Relaxed surfaces of Mg2LuBiO6 (R3)

Miller indices refer to the conventional cell with roughly a = 5.4 Å, c = 14.4 Å. A slab's termination, or an adsorbate's site, needn't be the most stable one. Unless it was free, the lattice is the bulk crystal's, which may come from another functional.

A (11-20) slab (3 Bi, 3 Lu, 6 Mg and 18 O atoms), relaxed in r2SCAN with the first 10 atoms held:
30
Lattice="5.6877 0 0 0.5275 7.8373 0 0 0 22.8599" pbc="T T F"
O 3.294 5.869 10.329
O 0.935 0.813 10.55
O 5.064 3.181 10.615
Mg 4.637 1.181 11.401
Lu 1.547 2.891 11.401
Bi 4.915 5.108 11.401
Mg 1.704 6.739 11.401
O 5.366 7.099 12.109
O 1.182 4.815 12.271
O 3.088 1.921 12.531
O 5.784 1.77 7.663
O 4.023 4.697 7.961
O 2.442 7.012 7.969
Lu 4.595 6.578 8.49
Bi 1.666 1.109 8.678
Mg 4.384 2.896 8.692
Mg 2.194 5.049 8.792
O 3.699 0.897 9.234
O 2.218 3.117 9.35
O 0.492 5.814 9.783
O 0.156 1.908 13.057
O 2.672 7.141 13.173
O 4.123 4.746 13.409
Mg 4.176 2.761 14.006
Bi 1.848 1.151 14.112
Mg 1.982 5.085 14.074
Lu 4.852 6.826 14.175
O 2.224 3.147 14.716
O 3.727 0.871 14.986
O 0.91 6.373 15.062

A (11-20) slab (3 Bi, 3 Lu, 6 Mg and 18 O atoms), relaxed in r2SCAN with the first 10 atoms held:
30
Lattice="5.6877 0 0 0.5275 7.8373 0 0 0 22.8599" pbc="T T F"
O 3.294 5.869 9.146
O 0.935 0.813 9.367
O 5.064 3.181 9.432
Mg 4.637 1.181 10.218
Lu 1.547 2.891 10.218
Bi 4.915 5.108 10.218
Mg 1.704 6.739 10.218
O 5.366 7.099 10.926
O 1.182 4.815 11.088
O 3.088 1.921 11.348
O 0.129 1.846 6.481
O 4.005 4.7 6.755
O 2.431 7.004 6.786
Lu 4.586 6.574 7.297
Bi 1.669 1.115 7.493
Mg 4.376 2.905 7.511
Mg 2.184 5.042 7.603
O 3.707 0.891 8.022
O 2.234 3.117 8.17
O 0.481 5.816 8.607
O 5.804 1.952 11.833
O 2.68 7.023 12.107
O 4.247 4.761 12.272
Mg 2.262 5.034 12.674
Mg 4.104 2.717 12.837
Bi 1.655 1.163 13.042
Lu 4.818 7.033 12.956
O 2.161 3.244 13.511
O 3.53 0.934 13.859
O 0.871 7.727 13.981

A (11-20) slab (3 Bi, 3 Lu, 6 Mg and 18 O atoms), relaxed in r2SCAN with the first 10 atoms held:
30
Lattice="5.6877 0 0 0.5275 7.8373 0 0 0 22.8599" pbc="T T F"
O 0.129 1.846 6.43
O 4.005 4.7 6.704
O 2.431 7.004 6.735
Lu 4.586 6.574 7.246
Bi 1.669 1.115 7.442
Mg 4.376 2.905 7.46
Mg 2.184 5.042 7.552
O 3.707 0.891 7.971
O 2.234 3.117 8.119
O 0.481 5.816 8.556
O 3.377 5.977 9.125
O 0.858 0.764 9.299
O 5.014 3.172 9.413
Mg 4.58 1.097 10.023
Lu 1.497 2.758 10.172
Bi 4.976 5.127 10.173
Mg 1.784 6.771 10.17
O 1.287 4.79 10.878
O 5.482 7.087 10.893
O 3.036 1.717 11.133
O 5.771 1.861 11.754
O 2.695 6.959 12.07
O 4.3 4.719 12.194
Mg 2.295 4.984 12.522
Mg 4.072 2.632 12.628
Lu 4.838 7.012 12.893
Bi 1.633 1.089 12.959
O 2.161 3.179 13.272
O 3.523 0.921 13.751
O 0.871 7.698 13.958

A (11-20) slab with H added as an adsorbate (3 Bi, 1 H, 3 Lu, 6 Mg and 18 O atoms, net moment 1 μB), relaxed in r2SCAN with the first 10 atoms held:
31
Lattice="5.6877 0 0 0.5275 7.8373 0 0 0 22.8599" pbc="T T F"
O 0.129 1.846 6.43
O 4.005 4.7 6.704
O 2.431 7.004 6.735
Lu 4.586 6.574 7.246
Bi 1.669 1.115 7.442
Mg 4.376 2.905 7.46
Mg 2.184 5.042 7.552
O 3.707 0.891 7.971
O 2.234 3.117 8.119
O 0.481 5.816 8.556
O 3.354 5.967 9.122
O 0.904 0.766 9.343
O 5.11 3.122 9.365
Mg 4.583 1.056 9.828
Bi 4.954 5.054 10.122
Mg 1.731 6.758 10.2
Lu 1.607 2.707 10.288
O 5.43 7.099 10.817
O 1.23 4.783 10.9
O 3.253 1.728 11.044
O 4.032 4.727 12.002
O 0.36 2.067 12.074
O 2.446 7.058 12.366
Mg 4.073 2.663 12.52
Mg 1.877 5.111 12.709
Lu 4.575 7.014 12.698
O 2.108 3.194 13.307
Bi 1.57 1.078 13.635
O 3.721 1.011 13.742
O 6.069 5.872 13.879
H 5.77 5.276 14.57

A (11-20) slab with H added as an adsorbate (3 Bi, 1 H, 3 Lu, 6 Mg and 18 O atoms, net moment 1 μB), relaxed in r2SCAN with the first 10 atoms held:
31
Lattice="5.6877 0 0 0.5275 7.8373 0 0 0 22.8599" pbc="T T F"
O 0.129 1.846 6.43
O 4.005 4.7 6.704
O 2.431 7.004 6.735
Lu 4.586 6.574 7.246
Bi 1.669 1.115 7.442
Mg 4.376 2.905 7.46
Mg 2.184 5.042 7.552
O 3.707 0.891 7.971
O 2.234 3.117 8.119
O 0.481 5.816 8.556
O 3.365 5.953 9.083
O 0.859 0.793 9.302
O 4.993 3.176 9.43
Mg 4.534 1.154 10.088
Mg 1.744 6.76 10.059
Lu 1.479 2.787 10.178
Bi 4.944 5.138 10.176
O 1.241 4.786 10.948
O 5.497 7.127 10.853
O 3.001 1.886 11.26
O 5.768 1.912 11.827
O 2.805 7.041 11.775
O 4.235 4.777 12.147
Mg 2.122 5.292 12.648
Mg 4.057 2.714 12.705
Lu 4.851 6.898 12.835
Bi 1.616 0.793 12.941
O 3.63 0.871 13.746
O 2.491 3.635 13.689
O 1.067 6.73 13.685
H 2.291 3.522 14.618

A (11-20) slab with H added as an adsorbate (3 Bi, 1 H, 3 Lu, 6 Mg and 18 O atoms, net moment 1 μB), relaxed in r2SCAN with the first 10 atoms held:
31
Lattice="5.6877 0 0 0.5275 7.8373 0 0 0 22.8599" pbc="T T F"
O 0.871 7.727 6.43
O 3.53 0.934 6.552
O 2.161 3.244 6.899
Bi 1.655 1.163 7.369
Lu 4.818 7.033 7.455
Mg 4.104 2.717 7.574
Mg 2.262 5.034 7.737
O 4.247 4.761 8.139
O 2.68 7.023 8.304
O 5.804 1.952 8.578
O 3.026 1.841 9.135
O 1.231 4.762 9.377
O 5.507 7.151 9.421
Bi 4.973 5.177 10.109
Lu 1.5 2.775 10.232
Mg 1.801 6.852 10.155
Mg 4.575 1.159 10.264
O 4.969 3.246 10.943
O 3.36 5.952 11.131
O 0.856 0.829 11.172
O 0.582 5.856 11.666
O 3.562 0.642 12.036
O 2.162 3.189 12.344
Mg 2.231 5.182 12.704
Mg 4.205 3.186 12.823
Bi 1.52 1.251 13.112
Lu 5.009 6.766 13.06
O 5.004 1.468 13.552
O 4.018 5.017 13.603
O 1.376 6.566 13.977
H 1.656 6.559 14.896

A (11-20) slab with H added as an adsorbate (3 Bi, 1 H, 3 Lu, 6 Mg and 18 O atoms, net moment 1 μB), relaxed in r2SCAN with the first 10 atoms held:
31
Lattice="5.6877 0 0 0.5275 7.8373 0 0 0 22.8599" pbc="T T F"
O 0.871 7.727 6.43
O 3.53 0.934 6.552
O 2.161 3.244 6.899
Bi 1.655 1.163 7.369
Lu 4.818 7.033 7.455
Mg 4.104 2.717 7.574
Mg 2.262 5.034 7.737
O 4.247 4.761 8.139
O 2.68 7.023 8.304
O 5.804 1.952 8.578
O 3.024 1.834 9.099
O 1.288 4.777 9.449
O 5.516 7.127 9.415
Mg 4.629 1.174 10.139
Bi 5.006 5.154 10.127
Mg 1.797 6.866 10.158
Lu 1.539 2.738 10.295
O 4.984 3.217 10.91
O 0.832 0.818 11.164
O 3.376 5.962 11.17
O 3.528 0.907 11.843
O 0.439 5.922 11.781
O 2.123 3.268 12.294
Mg 4.039 2.824 12.636
Mg 2.109 5.188 12.608
Lu 4.538 6.914 12.9
Bi 1.338 1.094 13.202
O 4.832 1.084 13.599
O 4.178 4.647 13.636
O 2.478 6.896 13.591
H 3.986 4.589 14.577

A (11-20) slab (3 Bi, 3 Lu, 6 Mg and 18 O atoms), relaxed in r2SCAN with the first 10 atoms held:
30
Lattice="5.6877 0 0 0.5275 7.8373 0 0 0 22.8599" pbc="T T F"
O 0.871 7.727 6.43
O 3.53 0.934 6.552
O 2.161 3.244 6.899
Bi 1.655 1.163 7.369
Lu 4.818 7.033 7.455
Mg 4.104 2.717 7.574
Mg 2.262 5.034 7.737
O 4.247 4.761 8.139
O 2.68 7.023 8.304
O 5.804 1.952 8.578
O 3.044 1.84 9.12
O 1.267 4.829 9.417
O 5.468 7.137 9.443
Mg 1.778 6.823 10.137
Lu 1.502 2.806 10.168
Bi 4.975 5.174 10.159
Mg 4.565 1.165 10.266
O 5.003 3.223 10.91
O 0.849 0.811 10.997
O 3.376 6.021 11.187
O 0.515 5.883 11.799
O 2.176 3.128 12.24
O 3.662 0.917 12.259
Mg 2.215 5.108 12.699
Mg 4.341 2.938 12.833
Bi 1.627 1.118 12.874
Lu 4.624 6.644 13.085
O 4.016 4.751 13.553
O 2.468 7.046 13.612
O 5.705 1.749 13.853
